Relaxed structures from a DFT study of the aqueous oxidation of the Ge-Ge bond of Ge(OH)3-GeH3 (a cluster model of germanium) by H2O2; 3 further explicit waters, multistep oxidation

They can include metastable forms and fragments. Learned potentials proposed many of the starting structures.

The reactants' complex (2 Ge, 14 H and 8 O atoms, singlet), relaxed in B3LYP-D4 in a continuum of water:
24
pbc="F F F"
O 1.383 -0.017 0.189
Ge 0.104 0.445 -1.004
O 0.211 2.255 -0.998
O -1.5 0.215 -0.208
Ge 0.222 -0.719 -3.141
O -0.894 3.307 1.269
O -1.356 2.077 1.865
O 1.147 -2.72 0.453
O -1.585 -2.433 0.572
O 0.911 0.963 2.686
H 1.412 -1.007 0.282
H 1.083 2.593 -1.259
H -1.583 0.836 0.557
H 0.004 -2.21 -2.849
H -0.88 -0.155 -4.046
H 1.617 -0.461 -3.725
H -0.482 2.999 0.418
H -0.52 1.701 2.276
H 1.354 -3.193 -0.368
H 0.157 -2.704 0.497
H -1.925 -2.51 1.476
H -1.644 -1.471 0.354
H 1.602 1.604 2.911
H 1.162 0.608 1.794

The products' complex (2 Ge, 14 H and 8 O atoms, singlet), relaxed in B3LYP-D4 in a continuum of water:
24
pbc="F F F"
O 1.406 -2.175 -0.723
Ge 0.425 -1.783 0.692
O 0.945 -2.987 1.891
O -1.32 -1.96 0.443
Ge 0.113 0.799 2.637
O 0.814 -0.127 1.213
O 1.111 1.604 -0.869
O -1.572 2.255 -0.604
O -1.985 -0.319 -1.596
O 0.632 -0.4 -2.65
H 1.176 -1.595 -1.493
H 0.495 -2.881 2.744
H -1.634 -1.354 -0.288
H -1.366 1.067 2.324
H 0.298 -0.087 3.878
H 0.96 2.075 2.67
H 1.884 2.181 -0.782
H 1.131 0.993 -0.09
H -1.745 2.261 0.351
H -0.594 2.167 -0.677
H -1.941 0.597 -1.233
H -1.157 -0.399 -2.117
H 0.917 0.421 -2.179
H 1.006 -0.35 -3.543

An intermediate (2 Ge, 14 H and 8 O atoms, singlet), relaxed in B3LYP-D4 in a continuum of water:
24
pbc="F F F"
O 1.194 1.121 1.417
Ge -0.071 0.457 0.319
O -0.196 -1.344 0.556
O 1.921 -0.277 -0.823
Ge -0.611 1.511 -1.809
O -1.779 0.142 2.491
O -1.64 0.923 1.271
O 1.288 -1.741 -3.017
O -0.06 1.761 3.882
O -0.848 -2.771 -1.675
H 0.796 1.423 2.262
H -0.82 -1.5 1.287
H 1.728 -0.779 -1.661
H 0.622 2.295 -2.277
H -0.963 0.396 -2.802
H -1.81 2.449 -1.595
H -1.249 0.676 3.134
H -0.652 -2.301 -0.826
H 0.944 -1.159 -3.712
H 0.485 -2.169 -2.622
H -0.353 2.666 4.074
H 0.379 1.458 4.693
H -0.767 -3.715 -1.469
H 2.461 0.48 -1.097

An intermediate (2 Ge, 14 H and 8 O atoms, singlet), relaxed in B3LYP-D4 in a continuum of water:
24
pbc="F F F"
O 3.351 -0.35 0.043
Ge 1.491 -0.642 -0.142
O 1.715 -0.958 -1.932
O 1.081 1.141 0.209
Ge 1.136 -2.327 1.595
O -0.478 -0.921 -0.61
O -0.861 -0.424 -1.931
O -0.757 2.064 -1.232
O -2.805 2.335 0.267
O -2.429 -0.184 1.076
H 3.605 -0.315 0.978
H 2.607 -0.717 -2.223
H 0.03 1.811 -0.596
H 2.172 -2.101 2.713
H -0.283 -2.244 2.18
H 1.356 -3.72 0.977
H -0.024 -0.586 -2.429
H 1.9 1.652 0.312
H -0.926 1.161 -1.666
H -1.578 2.253 -0.635
H -2.764 1.413 0.651
H -2.666 2.938 1.013
H -3.161 -0.804 0.938
H -1.712 -0.475 0.445
